Relaxed structures from a DFT study of Ta(N(CH3)2)3(NH3) adsorbed on N-terminated ε-TaN(10-11)

They can include metastable forms and reference structures, such as a clean host or a free molecule. Learned potentials proposed many of the starting structures, and made any amorphous part.

A slab (C6H21N88Ta85), relaxed in rev-vdW-DF2 with the first 98 atoms held:
200
Lattice="14.9646 0 0 -5.2147 13.088 0 0 0 27.5" pbc="T T F"
N 11.251 1.442 6
N 1.955 3.312 6
N 7.623 5.182 6
N -1.673 7.051 6
N 3.996 8.921 6
N 9.664 10.791 6
N 0.368 12.661 6
Ta 7.607 0.112 6.553
Ta 13.276 1.981 6.553
Ta 3.98 3.851 6.553
Ta 9.648 5.721 6.553
Ta 0.352 7.59 6.553
Ta 6.02 9.46 6.553
Ta -3.276 11.33 6.553
N 3.023 0.073 6.961
Ta 1.599 1.541 6.961
N 8.692 1.943 6.961
Ta 7.267 3.411 6.961
N -0.604 3.812 6.961
Ta -2.029 5.281 6.961
N 5.064 5.682 6.961
Ta 3.64 7.15 6.961
N 10.732 7.552 6.961
Ta 9.308 9.02 6.961
N 1.436 9.422 6.961
Ta 0.012 10.89 6.961
N 7.105 11.291 6.961
Ta 5.68 12.76 6.961
Ta 4.886 1.101 7.369
Ta 10.555 2.971 7.369
Ta 1.259 4.841 7.369
Ta 6.927 6.711 7.369
Ta -2.369 8.58 7.369
Ta 3.3 10.45 7.369
Ta 8.968 12.32 7.369
N -0.182 1.239 7.922
N 5.487 3.109 7.922
N 11.155 4.979 7.922
N 1.859 6.848 7.922
N 7.527 8.718 7.922
N -1.769 10.588 7.922
N 3.9 12.457 7.922
N 6.716 0.673 8.447
N 12.385 2.542 8.447
N 3.089 4.412 8.447
N 8.757 6.282 8.447
N -0.539 8.151 8.447
N 5.129 10.021 8.447
N -4.167 11.891 8.447
Ta 8.741 1.212 9
Ta -0.555 3.081 9
Ta 5.113 4.951 9
Ta 10.782 6.821 9
Ta 1.486 8.69 9
Ta 7.154 10.56 9
Ta -2.142 12.43 9
Ta 12.029 0.772 9.408
N 4.157 1.173 9.408
Ta 2.733 2.641 9.408
N 9.826 3.043 9.408
Ta 8.401 4.511 9.408
N 0.529 4.912 9.408
Ta -0.895 6.381 9.408
N 6.198 6.782 9.408
Ta 4.773 8.251 9.408
N -3.098 8.652 9.408
Ta 10.442 10.12 9.408
N 2.57 10.521 9.408
Ta 1.146 11.99 9.408
N 8.239 12.391 9.408
Ta 0.352 0.332 9.816
Ta 6.02 2.201 9.816
Ta 11.689 4.071 9.816
Ta 2.393 5.941 9.816
Ta 8.061 7.811 9.816
Ta -1.235 9.68 9.816
Ta 4.433 11.55 9.816
N 10.248 0.469 10.369
N 0.952 2.339 10.369
N 6.62 4.209 10.369
N 12.289 6.078 10.369
N 2.993 7.948 10.369
N 8.661 9.818 10.369
N -0.635 11.688 10.369
N 7.85 1.772 10.894
N -1.446 3.642 10.894
N 4.223 5.512 10.894
N 9.891 7.382 10.894
N 0.595 9.251 10.894
N 6.263 11.121 10.894
N -3.033 12.991 10.894
Ta 4.206 0.442 11.447
Ta 9.875 2.312 11.447
Ta 0.579 4.181 11.447
Ta 6.247 6.051 11.447
Ta -3.049 7.921 11.447
Ta 2.619 9.79 11.447
Ta 8.288 11.66 11.447
N 5.288 2.279 11.829
Ta -3.382 11.213 11.845
Ta 7.493 0.005 11.867
N 14.594 0.401 11.858
Ta 13.178 1.865 11.85
Ta 3.87 3.738 11.851
N 10.961 4.133 11.859
Ta 9.551 5.605 11.852
N 1.673 6.001 11.86
Ta 0.257 7.472 11.853
N 7.338 7.874 11.86
Ta 5.924 9.345 11.853
N -1.962 9.746 11.856
N 3.699 11.624 11.862
Ta 1.492 1.454 12.277
Ta 7.16 3.294 12.259
Ta 12.823 5.165 12.268
Ta 3.53 7.045 12.264
Ta 9.199 8.91 12.27
Ta -0.091 10.779 12.264
Ta 5.561 12.653 12.27
N 11.391 1.572 12.794
N 2.089 3.437 12.816
N 7.765 5.314 12.795
N -1.533 7.176 12.791
N 4.137 9.062 12.794
N 9.808 10.929 12.798
N 0.489 12.799 12.806
N 3.302 0.964 13.314
N 8.973 2.806 13.348
N -0.318 4.691 13.339
N 5.346 6.578 13.328
N 11.01 8.432 13.336
N 7.38 12.181 13.341
N 1.719 10.316 13.361
Ta 5.36 1.585 13.895
Ta 11.039 3.466 13.933
Ta 1.779 5.319 13.925
Ta 7.42 7.215 13.937
Ta -1.891 9.066 13.922
Ta 3.789 10.965 13.94
Ta 9.469 12.822 13.939
Ta 4.956 4.774 14.246
Ta 8.484 1.033 14.304
N 0.767 1.553 14.315
Ta -0.741 2.89 14.264
N 6.444 3.405 14.292
N 12.101 5.286 14.323
Ta 10.602 6.638 14.273
N 2.81 7.158 14.315
Ta 1.308 8.501 14.261
N 8.476 9.035 14.326
Ta 6.979 10.385 14.273
N -0.837 10.865 14.279
Ta -2.275 12.275 14.283
N 4.804 12.807 14.323
Ta 11.945 0.738 14.594
Ta 8.325 4.474 14.595
Ta -0.964 6.337 14.592
Ta 4.705 8.225 14.591
Ta 10.38 10.098 14.603
Ta 2.735 2.495 14.726
Ta 1.015 11.911 14.687
N 3.23 4.431 15.108
N -0.451 8.163 15.149
N 12.472 2.562 15.161
N 8.847 6.301 15.158
N 5.219 10.056 15.16
N -4.052 11.927 15.181
N 6.668 0.76 15.284
Ta 4.683 0.664 16.57
H 7.266 2.642 16.678
H 1.141 0.761 16.785
H -0.858 10.256 16.771
N 0.628 11.798 16.844
N 2.821 2.096 16.889
H -2.827 12.199 17.101
H 0.761 9.717 17.224
H 0.753 2.432 17.251
C 0.039 10.543 17.336
H 2.394 12.905 17.328
C 1.499 1.624 17.359
H 4.093 3.715 17.474
H 2.352 4.064 17.567
H 2.51 11.144 17.598
C 6.947 2.591 17.729
C 3.118 3.288 17.729
C 1.845 12.022 17.669
N -2.062 12.481 17.741
N 5.765 1.764 17.85
H 6.747 3.616 18.101
H -1.666 11.623 18.133
H 7.786 2.181 18.326
H 1.517 1.38 18.445
H -0.187 10.604 18.425
H -2.509 13 18.503
H 1.562 12.161 18.731
H 3.103 3.009 18.797
C 5.356 1.68 19.247
H 4.434 1.088 19.37
H 5.172 2.679 19.683
H 6.147 1.19 19.848

A slab (C6H21N88Ta85), relaxed in rev-vdW-DF2 with the first 98 atoms held:
200
Lattice="14.9646 0 0 -5.2147 13.088 0 0 0 27.5" pbc="T T F"
N 11.251 1.442 6
N 1.955 3.312 6
N 7.623 5.182 6
N -1.673 7.051 6
N 3.996 8.921 6
N 9.664 10.791 6
N 0.368 12.661 6
Ta 7.607 0.112 6.553
Ta 13.276 1.981 6.553
Ta 3.98 3.851 6.553
Ta 9.648 5.721 6.553
Ta 0.352 7.59 6.553
Ta 6.02 9.46 6.553
Ta -3.276 11.33 6.553
N 3.023 0.073 6.961
Ta 1.599 1.541 6.961
N 8.692 1.943 6.961
Ta 7.267 3.411 6.961
N -0.604 3.812 6.961
Ta -2.029 5.281 6.961
N 5.064 5.682 6.961
Ta 3.64 7.15 6.961
N 10.732 7.552 6.961
Ta 9.308 9.02 6.961
N 1.436 9.422 6.961
Ta 0.012 10.89 6.961
N 7.105 11.291 6.961
Ta 5.68 12.76 6.961
Ta 4.886 1.101 7.369
Ta 10.555 2.971 7.369
Ta 1.259 4.841 7.369
Ta 6.927 6.711 7.369
Ta -2.369 8.58 7.369
Ta 3.3 10.45 7.369
Ta 8.968 12.32 7.369
N -0.182 1.239 7.922
N 5.487 3.109 7.922
N 11.155 4.979 7.922
N 1.859 6.848 7.922
N 7.527 8.718 7.922
N -1.769 10.588 7.922
N 3.9 12.457 7.922
N 6.716 0.673 8.447
N 12.385 2.542 8.447
N 3.089 4.412 8.447
N 8.757 6.282 8.447
N -0.539 8.151 8.447
N 5.129 10.021 8.447
N -4.167 11.891 8.447
Ta 8.741 1.212 9
Ta -0.555 3.081 9
Ta 5.113 4.951 9
Ta 10.782 6.821 9
Ta 1.486 8.69 9
Ta 7.154 10.56 9
Ta -2.142 12.43 9
Ta 12.029 0.772 9.408
N 4.157 1.173 9.408
Ta 2.733 2.641 9.408
N 9.826 3.043 9.408
Ta 8.401 4.511 9.408
N 0.529 4.912 9.408
Ta -0.895 6.381 9.408
N 6.198 6.782 9.408
Ta 4.773 8.251 9.408
N -3.098 8.652 9.408
Ta 10.442 10.12 9.408
N 2.57 10.521 9.408
Ta 1.146 11.99 9.408
N 8.239 12.391 9.408
Ta 0.352 0.332 9.816
Ta 6.02 2.201 9.816
Ta 11.689 4.071 9.816
Ta 2.393 5.941 9.816
Ta 8.061 7.811 9.816
Ta -1.235 9.68 9.816
Ta 4.433 11.55 9.816
N 10.248 0.469 10.369
N 0.952 2.339 10.369
N 6.62 4.209 10.369
N 12.289 6.078 10.369
N 2.993 7.948 10.369
N 8.661 9.818 10.369
N -0.635 11.688 10.369
N 7.85 1.772 10.894
N -1.446 3.642 10.894
N 4.223 5.512 10.894
N 9.891 7.382 10.894
N 0.595 9.251 10.894
N 6.263 11.121 10.894
N -3.033 12.991 10.894
Ta 4.206 0.442 11.447
Ta 9.875 2.312 11.447
Ta 0.579 4.181 11.447
Ta 6.247 6.051 11.447
Ta -3.049 7.921 11.447
Ta 2.619 9.79 11.447
Ta 8.288 11.66 11.447
N 10.957 4.148 11.829
Ta 2.287 13.083 11.845
N 14.582 0.406 11.862
Ta 13.162 1.875 11.867
N 5.298 2.271 11.858
Ta 3.882 3.735 11.85
Ta 9.539 5.608 11.851
N 1.665 6.003 11.859
Ta 0.255 7.474 11.852
N 7.341 7.871 11.86
Ta 5.925 9.342 11.853
N -1.958 9.744 11.86
Ta -3.372 11.215 11.853
N 3.707 11.615 11.856
Ta 1.48 1.435 12.269
Ta 7.16 3.323 12.277
Ta 12.828 5.163 12.259
Ta 3.527 7.035 12.268
Ta 9.198 8.914 12.264
Ta -0.097 10.78 12.27
Ta 5.578 12.648 12.264
N 11.372 1.581 12.806
N 2.095 3.442 12.794
N 7.757 5.306 12.817
N -1.531 7.184 12.795
N 4.136 9.046 12.791
N 9.806 10.932 12.794
N 0.512 12.799 12.798
N 3.299 0.962 13.341
N 8.97 2.834 13.314
N -0.324 4.676 13.347
N 5.351 6.561 13.34
N 11.014 8.448 13.328
N 1.714 10.302 13.336
N 7.388 12.186 13.361
Ta 5.387 1.603 13.938
Ta 11.028 3.454 13.896
Ta 1.742 5.336 13.933
Ta 7.447 7.188 13.925
Ta -1.876 9.085 13.937
Ta 3.777 10.936 13.922
Ta 9.458 12.834 13.94
Ta 10.624 6.644 14.246
Ta 8.609 1.056 14.282
N 0.723 1.589 14.323
Ta -0.812 2.903 14.304
N 6.435 3.423 14.315
Ta 4.928 4.76 14.264
N 12.112 5.275 14.292
N 2.805 7.156 14.323
Ta 1.306 8.508 14.273
N 8.479 9.028 14.316
Ta 6.976 10.37 14.261
N -0.82 10.905 14.326
Ta -2.317 12.254 14.273
N 4.832 12.734 14.28
Ta 2.649 2.608 14.594
Ta -0.971 6.344 14.595
Ta 4.704 8.207 14.592
Ta 10.373 10.095 14.591
Ta 1.083 11.968 14.602
Ta 11.898 0.693 14.687
Ta 8.403 4.365 14.727
N 8.898 6.301 15.108
N 5.217 10.033 15.15
N 6.831 0.709 15.181
N 3.176 4.431 15.161
N -0.449 8.17 15.158
N -4.077 11.926 15.16
N 12.337 2.63 15.283
Ta 10.351 2.532 16.571
H 12.93 4.523 16.674
N 11.517 0.581 16.846
H 6.805 2.634 16.784
H 4.829 12.115 16.771
N 8.491 3.963 16.891
H 8.035 1.001 17.085
H 6.449 11.591 17.237
H 13.278 1.697 17.327
H 6.426 4.303 17.262
C 5.719 12.412 17.341
C 7.169 3.492 17.364
H 9.764 5.582 17.475
H 8.024 5.931 17.57
H 8.191 13.025 17.593
C 12.734 0.811 17.668
N 8.814 1.253 17.722
C 12.612 4.468 17.725
C 8.79 5.155 17.73
N 11.434 3.635 17.845
H 9.201 0.376 18.082
H 12.408 5.491 18.099
H -1.51 4.061 18.32
H 7.192 3.24 18.447
H 5.487 12.477 18.428
H 8.387 1.754 18.508
H 12.454 0.945 18.731
H 8.775 4.876 18.799
C 11.028 3.542 19.243
H 10.109 2.945 19.363
H 10.838 4.539 19.684
H 11.821 3.053 19.84

A slab (C6H21N88Ta85), relaxed in rev-vdW-DF2 with the first 98 atoms held:
200
Lattice="14.9646 0 0 -5.2147 13.088 0 0 0 27.5" pbc="T T F"
N 11.251 1.442 6
N 1.955 3.312 6
N 7.623 5.182 6
N -1.673 7.051 6
N 3.996 8.921 6
N 9.664 10.791 6
N 0.368 12.661 6
Ta 7.607 0.112 6.553
Ta 13.276 1.981 6.553
Ta 3.98 3.851 6.553
Ta 9.648 5.721 6.553
Ta 0.352 7.59 6.553
Ta 6.02 9.46 6.553
Ta -3.276 11.33 6.553
N 3.023 0.073 6.961
Ta 1.599 1.541 6.961
N 8.692 1.943 6.961
Ta 7.267 3.411 6.961
N -0.604 3.812 6.961
Ta -2.029 5.281 6.961
N 5.064 5.682 6.961
Ta 3.64 7.15 6.961
N 10.732 7.552 6.961
Ta 9.308 9.02 6.961
N 1.436 9.422 6.961
Ta 0.012 10.89 6.961
N 7.105 11.291 6.961
Ta 5.68 12.76 6.961
Ta 4.886 1.101 7.369
Ta 10.555 2.971 7.369
Ta 1.259 4.841 7.369
Ta 6.927 6.711 7.369
Ta -2.369 8.58 7.369
Ta 3.3 10.45 7.369
Ta 8.968 12.32 7.369
N -0.182 1.239 7.922
N 5.487 3.109 7.922
N 11.155 4.979 7.922
N 1.859 6.848 7.922
N 7.527 8.718 7.922
N -1.769 10.588 7.922
N 3.9 12.457 7.922
N 6.716 0.673 8.447
N 12.385 2.542 8.447
N 3.089 4.412 8.447
N 8.757 6.282 8.447
N -0.539 8.151 8.447
N 5.129 10.021 8.447
N -4.167 11.891 8.447
Ta 8.741 1.212 9
Ta -0.555 3.081 9
Ta 5.113 4.951 9
Ta 10.782 6.821 9
Ta 1.486 8.69 9
Ta 7.154 10.56 9
Ta -2.142 12.43 9
Ta 12.029 0.772 9.408
N 4.157 1.173 9.408
Ta 2.733 2.641 9.408
N 9.826 3.043 9.408
Ta 8.401 4.511 9.408
N 0.529 4.912 9.408
Ta -0.895 6.381 9.408
N 6.198 6.782 9.408
Ta 4.773 8.251 9.408
N -3.098 8.652 9.408
Ta 10.442 10.12 9.408
N 2.57 10.521 9.408
Ta 1.146 11.99 9.408
N 8.239 12.391 9.408
Ta 0.352 0.332 9.816
Ta 6.02 2.201 9.816
Ta 11.689 4.071 9.816
Ta 2.393 5.941 9.816
Ta 8.061 7.811 9.816
Ta -1.235 9.68 9.816
Ta 4.433 11.55 9.816
N 10.248 0.469 10.369
N 0.952 2.339 10.369
N 6.62 4.209 10.369
N 12.289 6.078 10.369
N 2.993 7.948 10.369
N 8.661 9.818 10.369
N -0.635 11.688 10.369
N 7.85 1.772 10.894
N -1.446 3.642 10.894
N 4.223 5.512 10.894
N 9.891 7.382 10.894
N 0.595 9.251 10.894
N 6.263 11.121 10.894
N -3.033 12.991 10.894
Ta 4.206 0.442 11.447
Ta 9.875 2.312 11.447
Ta 0.579 4.181 11.447
Ta 6.247 6.051 11.447
Ta -3.049 7.921 11.447
Ta 2.619 9.79 11.447
Ta 8.288 11.66 11.447
Ta 13.172 1.866 11.845
Ta 9.553 5.604 11.85
N 1.661 6.024 11.821
Ta 0.239 7.478 11.849
N 14.589 0.397 11.853
N 5.282 2.279 11.865
Ta 3.862 3.747 11.874
N 10.969 4.14 11.861
N 7.334 7.873 11.857
Ta 5.922 9.343 11.851
N -1.954 9.74 11.861
Ta -3.37 11.211 11.852
N 3.709 11.614 11.858
Ta 2.295 13.086 11.853
Ta 1.493 1.433 12.262
Ta 7.148 3.306 12.271
Ta 12.831 5.193 12.284
Ta 3.537 7.035 12.26
Ta 9.197 8.904 12.268
Ta -0.099 10.786 12.262
Ta 5.569 12.648 12.267
N 11.394 1.577 12.793
N 2.073 3.445 12.811
N 7.767 5.312 12.792
N -1.539 7.177 12.822
N 4.136 9.056 12.794
N 9.806 10.914 12.79
N 0.507 12.806 12.794
N 8.966 2.832 13.341
N -0.324 4.699 13.324
N 11.019 8.426 13.342
N 1.719 10.33 13.322
N 7.382 12.172 13.331
N 3.303 0.971 13.367
N 5.351 6.541 13.354
Ta 5.365 1.622 13.945
Ta 11.059 3.472 13.939
Ta 1.726 5.34 13.862
Ta 7.417 7.205 13.929
Ta -1.85 9.056 13.926
Ta 3.794 10.954 13.935
Ta 9.447 12.802 13.916
Ta 1.321 8.527 14.222
Ta 8.565 1.038 14.273
N 0.743 1.509 14.269
Ta -0.688 2.917 14.314
N 6.385 3.47 14.326
Ta 4.849 4.775 14.32
N 12.107 5.295 14.327
Ta 10.599 6.625 14.268
N 2.806 7.152 14.288
N 8.477 9.025 14.321
Ta 6.982 10.379 14.269
N -0.813 10.892 14.317
Ta -2.314 12.239 14.261
N 4.846 12.771 14.324
Ta 11.956 0.743 14.597
Ta 8.319 4.479 14.595
Ta 4.725 8.215 14.593
Ta 10.375 10.076 14.593
Ta 1.072 11.973 14.591
Ta 2.574 2.554 14.688
Ta -0.863 6.24 14.735
N -0.392 8.169 15.116
N -4.072 11.904 15.146
N 6.803 0.716 15.158
N 12.494 2.562 15.157
N 8.846 6.3 15.163
N 5.229 10.041 15.158
N 3.013 4.504 15.353
H 2.654 6.917 16.175
Ta 1.318 4.58 16.667
N 1.989 2.463 16.803
H 1.365 0.422 16.9
H 0.034 1.59 16.855
H 13.062 3.961 16.884
N -0.7 5.74 16.869
N 2.437 6.493 17.099
H 12.183 5.463 17.244
C 1.044 1.414 17.254
H 3.976 3.074 17.322
C -1.828 4.926 17.399
H 0.087 7.662 17.407
H 3.342 6.258 17.518
H 3.638 1.342 17.551
C 3.21 2.354 17.645
H 1.977 7.186 17.697
C -0.625 6.916 17.775
H -1.605 7.423 17.809
H 0.993 1.396 18.352
H -1.714 4.765 18.482
H 2.965 2.553 18.703
H -0.209 3.141 18.739
N 1.381 4.559 18.739
H -0.363 6.593 18.797
C 0.441 3.688 19.435
H 3.015 5.794 19.357
C 2.102 5.323 19.742
H 0.965 2.945 20.069
H -0.22 4.274 20.107
H 1.479 6.117 20.207
H 2.425 4.657 20.566
